Relaxed structures from a DFT study of Cr on Ga's site at the Ga core of the 90° Shockley partial in GaAs (F-43m)

They can include metastable forms and reference structures, such as a clean host or a free molecule. Learned potentials proposed many of the starting structures, and made any amorphous part.

The defect in the dipole's cell (As288CrGa287, net moment 3 μB), relaxed in r2SCAN:
576
Lattice="19.6274 -19.6999 0.0151 21.968 19.6999 -0.0305 0 0 16.0337" pbc="T T T"
As 15.68 -13.532 0.011
As 22.618 -13.534 0.006
Ga 18.002 -12.709 0.012
As 17.974 -10.25 0.01
As 10.987 -10.242 0.024
Ga 20.293 -9.433 0.007
As 20.332 -6.975 0.008
As 27.205 -6.993 0
Ga 22.648 -6.151 0.003
Ga 29.508 -6.205 0.019
Ga 15.72 -6.145 0.004
Ga 8.638 -6.03 0.02
As 15.859 -3.691 -0.001
As 22.772 -3.69 0.002
As 29.564 -3.746 0.012
As 8.532 -3.547 0.006
Ga 3.8 -2.859 0.011
Ga 18.209 -2.87 0.003
Ga 25.09 -2.862 -0.006
As 18.539 -0.425 0.002
Ga 1.093 0.417 0.019
Ga 7.834 0.471 0.037
As 35.442 2.828 0.004
As 21.146 2.873 -0.004
Ga 16.633 3.734 0
Ga 23.476 3.714 -0.006
Ga 37.754 3.712 -0.012
As 30.604 6.114 0.032
As 16.706 6.171 0.005
As 23.589 6.171 -0.002
Ga 19 6.983 -0.002
Ga 25.919 6.992 0.002
Ga 32.94 6.968 0.001
As 12.133 9.4 -0.013
As 19.022 9.431 0.002
As 25.962 9.457 -0.001
Ga 14.429 10.195 0.025
Ga 21.319 10.263 -0.006
Ga 28.291 10.296 0.011
As 21.28 12.718 -0.01
As 28.281 12.77 -0.005
Ga 16.687 13.458 -0.01
Ga 23.583 13.546 -0.013
As 23.465 16.001 -0.023
Ga 18.845 16.797 -0.021
As 3.432 -0.409 0.072
Ga 30.586 3.627 0.086
As 14.404 12.636 0.068
Ga 31.872 -3.019 0.216
Ga 13.87 0.58 0.248
As 32.427 -0.628 0.725
Ga 11.609 0.532 1.265
As 34.72 -0.618 1.741
As 12.32 -3.623 1.838
As 28.792 -0.474 1.949
Ga 24.331 0.43 1.933
As 10.953 2.88 1.881
Ga 8.701 7.005 1.944
As 16.976 -16.816 2.012
Ga 19.281 -15.984 2.015
As 19.168 -13.532 2.013
As 26.038 -13.495 1.99
Ga 14.474 -12.744 2.018
Ga 21.473 -12.712 2.01
As 14.473 -10.265 2.014
As 21.441 -10.258 2.008
As 28.307 -10.263 1.988
Ga 30.616 -9.516 2
Ga 9.823 -9.368 2.028
Ga 16.808 -9.435 2.018
Ga 23.743 -9.431 2.007
As 30.607 -7.088 2.007
As 16.853 -6.968 2.024
As 23.774 -6.979 2.006
As 9.851 -6.874 2.015
Ga 19.187 -6.152 2.015
Ga 26.078 -6.175 2.001
Ga 12.224 -6.077 1.972
As 5.017 -3.657 2.025
As 19.321 -3.693 2.021
As 26.171 -3.717 1.999
Ga 35.104 -3.038 2.007
Ga 21.653 -2.856 2.004
Ga 28.473 -2.932 2.013
Ga 14.719 -2.844 1.999
As 21.977 -0.408 1.985
Ga 17.49 0.403 2.029
Ga 39.264 0.431 1.971
As 4.223 2.878 1.997
As 17.716 2.861 2.003
As 24.639 2.878 1.987
Ga 34.153 3.579 2.009
Ga 20.018 3.696 2.003
Ga 27.01 3.678 1.998
Ga 6.472 3.769 1.966
Ga 13.197 3.783 1.962
As 27.092 6.148 2
As 34.101 6.079 1.996
As 13.261 6.209 1.998
As 20.129 6.151 2.002
Ga 15.566 6.966 2.008
Ga 22.436 6.989 2.002
Ga 29.439 6.958 2.04
As 15.578 9.404 2.024
As 22.475 9.448 2
As 29.47 9.447 2.014
Ga 17.867 10.231 2.007
Ga 24.791 10.279 2
As 17.83 12.68 2.006
As 24.767 12.74 1.993
Ga 20.114 13.52 1.996
Ga 27.087 13.584 1.999
As 19.999 15.974 1.983
Ga 22.278 16.816 1.98
As 21.948 19.273 1.984
Ga 32.891 -6.309 2.115
Ga 7.334 -2.768 2.052
As 15.202 -0.418 2.051
Ga 4.629 0.431 2.062
As 31.707 2.776 2.138
As 32.854 -3.876 2.239
As 7.01 -0.318 2.19
Ga 31.035 0.4 2.454
As 11.758 -0.383 3.62
Ga 11.22 -2.778 3.881
As 38.068 -0.431 3.913
Ga 27.648 0.409 3.903
Ga 35.686 0.416 3.879
Ga 9.855 3.784 3.913
As 9.846 6.218 3.935
As 20.432 -16.823 4.017
Ga 22.722 -15.992 4.021
As 15.676 -13.544 4.018
As 22.615 -13.542 4.014
Ga 17.999 -12.719 4.016
Ga 24.904 -12.716 4.009
As 10.984 -10.253 4.026
As 17.976 -10.261 4.017
As 24.865 -10.271 4.009
Ga 27.162 -9.482 3.998
Ga 13.316 -9.401 4.018
Ga 20.294 -9.44 4.014
As 20.335 -6.983 4.014
As 27.162 -7.047 4.006
As 13.348 -6.922 4.01
Ga 29.47 -6.338 4.011
Ga 22.647 -6.152 4.009
Ga 15.699 -6.118 4.031
Ga 8.682 -5.988 4.022
As 29.463 -3.921 4.001
As 36.233 -3.773 4.031
As 15.811 -3.654 4.049
As 22.768 -3.697 4.006
As 8.706 -3.482 4.014
Ga 3.779 -2.873 4.019
Ga 18.182 -2.852 4.027
Ga 25.081 -2.874 4
As 3.431 -0.42 4.015
As 25.35 -0.42 3.974
Ga 1.116 0.422 3.993
Ga 14.053 0.384 4.038
Ga 20.872 0.421 4.022
As 28.149 2.833 4.025
As 14.283 2.857 3.953
As 21.156 2.872 4.003
As 35.411 2.859 3.997
As 7.565 3.002 3.985
Ga 16.577 3.675 3.999
Ga 23.487 3.706 3.996
Ga 37.75 3.699 3.979
As 16.68 6.13 4.01
As 23.597 6.168 4
Ga 12.136 7.003 3.999
Ga 18.979 6.956 4.004
Ga 25.927 6.995 4.002
Ga 32.94 6.953 4.009
As 12.129 9.431 4.007
As 19.011 9.409 4.006
As 25.973 9.464 4
Ga 14.438 10.184 4.036
Ga 21.308 10.25 4.004
Ga 28.304 10.312 4.01
As 21.273 12.705 3.999
As 28.313 12.796 3.997
Ga 16.687 13.476 4.018
Ga 23.575 13.534 3.995
As 23.451 15.988 3.986
Ga 18.846 16.816 3.98
As 18.524 -0.408 4.073
Ga 30.569 3.618 4.132
As 30.597 6.105 4.073
As 14.422 12.615 4.078
Ga 31.671 -3.046 4.243
Ga 8.059 0.612 4.276
As 31.155 -0.64 4.771
Ga 10.303 0.583 5.308
As 28.853 -0.622 5.762
As 34.772 -0.481 5.927
Ga 39.242 0.419 5.927
As 10.937 2.908 5.896
As 16.954 -16.826 6.017
Ga 19.266 -15.997 6.02
As 19.159 -13.542 6.023
As 26.041 -13.503 6.023
Ga 14.51 -12.705 6.025
Ga 21.467 -12.722 6.02
As 21.434 -10.267 6.02
As 28.311 -10.269 6
As 14.492 -10.241 6.018
Ga 30.612 -9.493 6.028
Ga 9.821 -9.385 6.031
Ga 16.823 -9.428 6.021
Ga 23.734 -9.441 6.011
As 30.605 -7.061 6.038
As 16.868 -6.97 6.02
As 23.76 -6.992 6.015
As 9.831 -6.895 6.028
Ga 19.199 -6.153 6.019
Ga 26.065 -6.205 6.012
Ga 12.183 -6.058 6.017
As 26.133 -3.758 6.012
As 5.001 -3.695 6.011
As 19.332 -3.698 6.018
As 12.234 -3.573 6.004
Ga 28.43 -3.028 5.986
Ga 21.663 -2.862 6.014
Ga 35.076 -2.947 6.017
Ga 7.312 -2.809 6.004
As 21.99 -0.415 6.018
Ga 4.463 0.416 6.049
Ga 24.307 0.441 5.998
As 4.228 2.878 6.01
As 17.694 2.86 6.01
As 24.621 2.886 6.009
Ga 13.228 3.7 5.966
Ga 20.011 3.685 6.004
Ga 26.976 3.704 6.002
Ga 34.231 3.695 6.038
Ga 6.493 3.757 6.015
As 20.122 6.145 6.008
As 13.256 6.151 5.988
As 27.078 6.165 6.014
As 34.153 6.157 6.013
Ga 15.553 6.949 6.016
Ga 8.709 6.991 5.958
Ga 22.433 6.976 6.004
Ga 29.421 6.981 6.049
As 15.574 9.392 6.037
As 22.47 9.435 6.006
As 29.459 9.457 6.023
Ga 17.868 10.215 6.011
Ga 24.785 10.26 6.004
As 17.839 12.662 6.009
As 24.753 12.719 5.998
Ga 20.116 13.526 6.001
Ga 27.07 13.551 5.995
As 20.001 15.985 5.989
Ga 22.283 16.825 5.989
As 21.965 19.284 5.962
Ga 32.9 -6.297 6.092
Ga 14.648 -2.79 6.059
As 6.744 -0.401 6.083
Ga 17.324 0.414 6.07
As 32.866 -3.862 6.173
As 14.931 -0.339 6.193
As 31.905 2.827 6.152
Ga 32.548 0.444 6.461
As 10.196 -0.392 7.628
Ga 10.817 -2.778 7.916
As 25.51 -0.419 7.939
Ga 27.901 0.421 7.898
Ga 35.924 0.392 7.882
Ga 9.871 3.76 7.917
As 20.426 -16.826 8.025
Ga 22.717 -15.995 8.022
As 15.68 -13.533 8.032
As 22.621 -13.538 8.022
Ga 18.001 -12.711 8.03
Ga 24.903 -12.678 8.013
As 17.975 -10.253 8.029
As 10.982 -10.245 8.041
As 24.88 -10.235 8.015
Ga 13.318 -9.414 8.021
Ga 20.293 -9.434 8.024
Ga 27.186 -9.444 8.004
As 20.334 -6.976 8.027
As 27.206 -6.995 8.016
As 13.361 -6.942 8.002
Ga 22.649 -6.15 8.021
Ga 29.508 -6.206 8.035
Ga 8.6 -6.112 8.035
Ga 15.711 -6.141 8.023
As 36.224 -3.799 8.004
As 8.503 -3.657 8.032
As 15.836 -3.686 8.018
As 22.775 -3.69 8.02
As 29.564 -3.747 8.029
Ga 3.81 -2.864 8.028
Ga 18.196 -2.869 8.021
Ga 25.092 -2.862 8.011
As 18.535 -0.425 8.018
As 38.217 -0.439 7.963
Ga 1.096 0.416 8.034
Ga 20.855 0.422 8.001
As 35.44 2.828 8.021
As 7.624 2.878 7.993
As 21.142 2.871 8.013
As 28.186 2.861 7.983
As 14.357 2.99 8.005
Ga 16.639 3.743 8.015
Ga 23.472 3.71 8.011
Ga 37.752 3.71 8.006
As 30.602 6.112 8.048
As 9.841 6.195 7.958
As 16.71 6.179 8.021
As 23.583 6.165 8.014
Ga 12.139 6.97 7.99
Ga 19.003 6.987 8.014
Ga 25.912 6.981 8.019
Ga 32.939 6.966 8.018
As 12.134 9.402 8.002
As 19.024 9.434 8.019
As 25.949 9.441 8.015
Ga 14.43 10.197 8.041
Ga 21.32 10.263 8.01
Ga 28.274 10.268 8.028
As 21.281 12.718 8.007
As 28.249 12.731 8.011
Ga 16.687 13.459 8.007
Ga 23.584 13.544 8.004
As 23.471 15.999 7.993
Ga 18.844 16.796 7.995
As 3.437 -0.415 8.086
Ga 7.904 0.397 8.061
Ga 30.585 3.626 8.103
As 14.404 12.637 8.084
Ga 31.872 -3.019 8.232
Ga 13.891 0.606 8.286
As 32.427 -0.628 8.742
Ga 11.642 0.598 9.316
As 34.719 -0.618 9.758
As 12.24 -3.566 9.889
Ga 24.33 0.429 9.949
As 10.967 2.921 9.906
As 16.976 -16.818 10.028
Ga 19.281 -15.985 10.029
As 19.169 -13.534 10.029
As 26.042 -13.504 10
Ga 14.472 -12.741 10.036
Ga 21.474 -12.713 10.024
As 14.47 -10.26 10.032
As 21.443 -10.259 10.024
As 28.309 -10.266 10.005
Ga 30.617 -9.517 10.017
Ga 16.806 -9.434 10.034
Ga 23.744 -9.43 10.022
As 30.608 -7.088 10.024
As 16.85 -6.967 10.038
As 23.775 -6.979 10.023
As 9.831 -6.887 10.039
Ga 19.186 -6.153 10.03
Ga 26.08 -6.176 10.018
Ga 12.184 -6.046 9.97
As 5.023 -3.665 10.042
As 19.318 -3.693 10.033
As 26.173 -3.718 10.016
Ga 35.104 -3.038 10.024
Ga 21.652 -2.856 10.018
Ga 28.475 -2.932 10.03
Ga 14.688 -2.815 10.004
As 28.792 -0.473 9.966
As 21.977 -0.408 10.001
Ga 39.263 0.43 9.985
As 4.231 2.875 10.011
As 17.716 2.865 10.021
As 24.638 2.877 10.004
Ga 34.152 3.58 10.027
Ga 20.019 3.697 10.02
Ga 27.009 3.676 10.015
Ga 6.484 3.756 9.967
Ga 13.21 3.81 9.984
As 27.089 6.145 10.018
As 34.1 6.081 10.014
As 13.27 6.229 10.016
As 20.128 6.152 10.019
Ga 8.704 7.002 9.959
Ga 15.574 6.976 10.026
Ga 22.435 6.988 10.019
As 15.581 9.413 10.042
As 22.473 9.446 10.018
As 29.465 9.44 10.033
Ga 17.87 10.235 10.024
Ga 24.788 10.275 10.018
As 17.831 12.683 10.023
As 24.762 12.735 10.012
Ga 20.116 13.521 10.013
Ga 27.081 13.574 10.019
As 19.999 15.974 9.999
Ga 22.278 16.815 9.993
As 21.946 19.271 9.995
Ga 9.82 -9.378 10.051
Ga 32.892 -6.309 10.131
Ga 7.348 -2.793 10.083
As 15.21 -0.405 10.08
Ga 4.633 0.426 10.072
Ga 17.501 0.407 10.05
Ga 29.437 6.953 10.059
As 7.014 -0.339 10.201
As 31.706 2.777 10.156
As 32.854 -3.877 10.256
Ga 31.035 0.4 10.472
As 11.745 -0.363 11.661
As 38.068 -0.431 11.929
Ga 27.648 0.409 11.921
Ga 35.687 0.416 11.896
Ga 9.855 3.791 11.935
As 20.43 -16.823 12.031
Ga 22.72 -15.99 12.03
As 15.676 -13.543 12.033
As 22.614 -13.54 12.028
Ga 18 -12.718 12.031
Ga 24.905 -12.716 12.017
As 17.976 -10.261 12.031
As 24.866 -10.271 12.022
As 10.984 -10.249 12.049
Ga 27.163 -9.483 12.013
Ga 13.31 -9.382 12.028
Ga 20.294 -9.44 12.028
As 20.336 -6.983 12.028
As 27.163 -7.048 12.022
As 13.335 -6.894 12.007
Ga 29.471 -6.338 12.028
Ga 22.647 -6.152 12.024
Ga 15.693 -6.112 12.04
As 29.463 -3.921 12.018
As 36.233 -3.772 12.048
As 22.769 -3.696 12.02
As 15.8 -3.649 12.044
Ga 3.774 -2.874 12.029
Ga 18.177 -2.85 12.034
Ga 25.081 -2.874 12.015
Ga 11.207 -2.754 11.979
As 3.424 -0.42 12.021
As 25.35 -0.42 11.99
Ga 1.11 0.422 12.004
Ga 20.878 0.422 12.039
As 28.15 2.834 12.042
As 14.284 2.863 11.973
As 21.157 2.873 12.02
As 35.412 2.859 12.013
As 7.563 3.009 11.998
Ga 16.58 3.678 12.019
Ga 23.487 3.707 12.013
Ga 37.75 3.699 11.994
As 16.681 6.133 12.028
As 9.846 6.224 11.958
As 23.598 6.168 12.018
Ga 12.137 7.007 12.018
Ga 18.98 6.958 12.023
Ga 25.928 6.995 12.019
Ga 32.941 6.956 12.029
As 12.13 9.435 12.026
As 19.012 9.41 12.024
As 25.973 9.465 12.019
Ga 21.309 10.25 12.022
Ga 28.304 10.313 12.029
As 21.272 12.705 12.017
As 28.312 12.796 12.019
Ga 16.687 13.476 12.035
Ga 23.574 13.534 12.014
As 23.447 15.987 12
Ga 18.846 16.816 11.996
Ga 8.679 -5.984 12.052
As 8.698 -3.477 12.061
As 18.531 -0.407 12.091
Ga 14.05 0.391 12.066
As 30.597 6.107 12.092
Ga 14.439 10.186 12.054
As 14.422 12.616 12.095
Ga 30.569 3.62 12.151
Ga 31.671 -3.046 12.26
Ga 8.023 0.615 12.284
As 31.155 -0.64 12.788
Ga 10.265 0.605 13.319
As 28.853 -0.622 13.779
As 34.773 -0.481 13.944
Ga 39.242 0.419 13.943
As 10.935 2.912 13.923
As 16.954 -16.825 14.032
Ga 19.266 -15.995 14.035
As 19.159 -13.541 14.038
As 26.036 -13.491 14.035
Ga 14.511 -12.701 14.036
Ga 21.466 -12.721 14.035
As 21.433 -10.266 14.035
As 28.31 -10.266 14.018
As 14.491 -10.236 14.024
Ga 30.611 -9.491 14.046
Ga 16.823 -9.425 14.033
Ga 23.734 -9.442 14.026
As 16.866 -6.967 14.028
As 23.76 -6.992 14.03
Ga 19.198 -6.152 14.031
Ga 26.064 -6.205 14.028
Ga 12.199 -6.038 14.038
As 26.132 -3.757 14.028
As 4.984 -3.689 14.026
As 19.331 -3.697 14.026
Ga 28.429 -3.027 14.003
Ga 21.663 -2.862 14.026
Ga 35.077 -2.946 14.035
Ga 7.283 -2.79 14.036
As 21.993 -0.415 14.035
Ga 24.31 0.442 14.015
As 4.216 2.887 14.023
As 17.696 2.86 14.028
As 24.623 2.888 14.026
Ga 13.229 3.699 13.987
Ga 20.013 3.686 14.022
Ga 26.978 3.707 14.019
Ga 6.476 3.774 14.02
As 13.254 6.15 14.007
As 20.124 6.145 14.026
As 27.081 6.169 14.031
As 34.155 6.158 14.03
Ga 15.552 6.948 14.034
Ga 8.707 6.995 13.978
Ga 22.435 6.978 14.022
As 22.472 9.436 14.024
As 29.465 9.467 14.041
Ga 17.867 10.214 14.028
Ga 24.787 10.264 14.023
As 17.838 12.661 14.027
As 24.756 12.722 14.018
Ga 20.115 13.526 14.018
Ga 27.073 13.559 14.017
As 20 15.985 14.005
Ga 22.281 16.826 14.004
As 21.966 19.286 13.978
Ga 9.825 -9.37 14.054
As 30.605 -7.06 14.056
As 9.845 -6.875 14.053
Ga 32.9 -6.297 14.109
As 12.266 -3.554 14.082
Ga 14.668 -2.802 14.073
As 6.71 -0.382 14.094
Ga 4.436 0.426 14.058
Ga 17.331 0.414 14.088
Ga 34.232 3.695 14.056
Ga 29.424 6.987 14.068
As 15.574 9.391 14.055
As 32.867 -3.862 14.19
As 14.943 -0.349 14.205
As 31.906 2.828 14.17
Ga 32.548 0.444 14.478
As 10.056 -0.41 15.621
Ga 27.902 0.422 15.915
Ga 35.926 0.391 15.899
Ga 9.866 3.762 15.94
As 20.422 -16.824 16.042
Ga 22.711 -15.99 16.041
Ga 24.9 -12.675 16.032
As 24.878 -10.232 16.033
Ga 13.325 -9.419 16.034
Ga 27.184 -9.441 16.022
As 13.374 -6.952 16.015
As 36.225 -3.799 16.021
Cr 10.882 -2.69 15.999
As 25.511 -0.419 15.956
As 38.22 -0.438 15.981
Ga 20.858 0.424 16.019
As 7.6 2.927 16.008
As 28.187 2.862 16
As 14.351 2.969 16.022
As 9.838 6.197 15.978
Ga 12.137 6.968 16.009
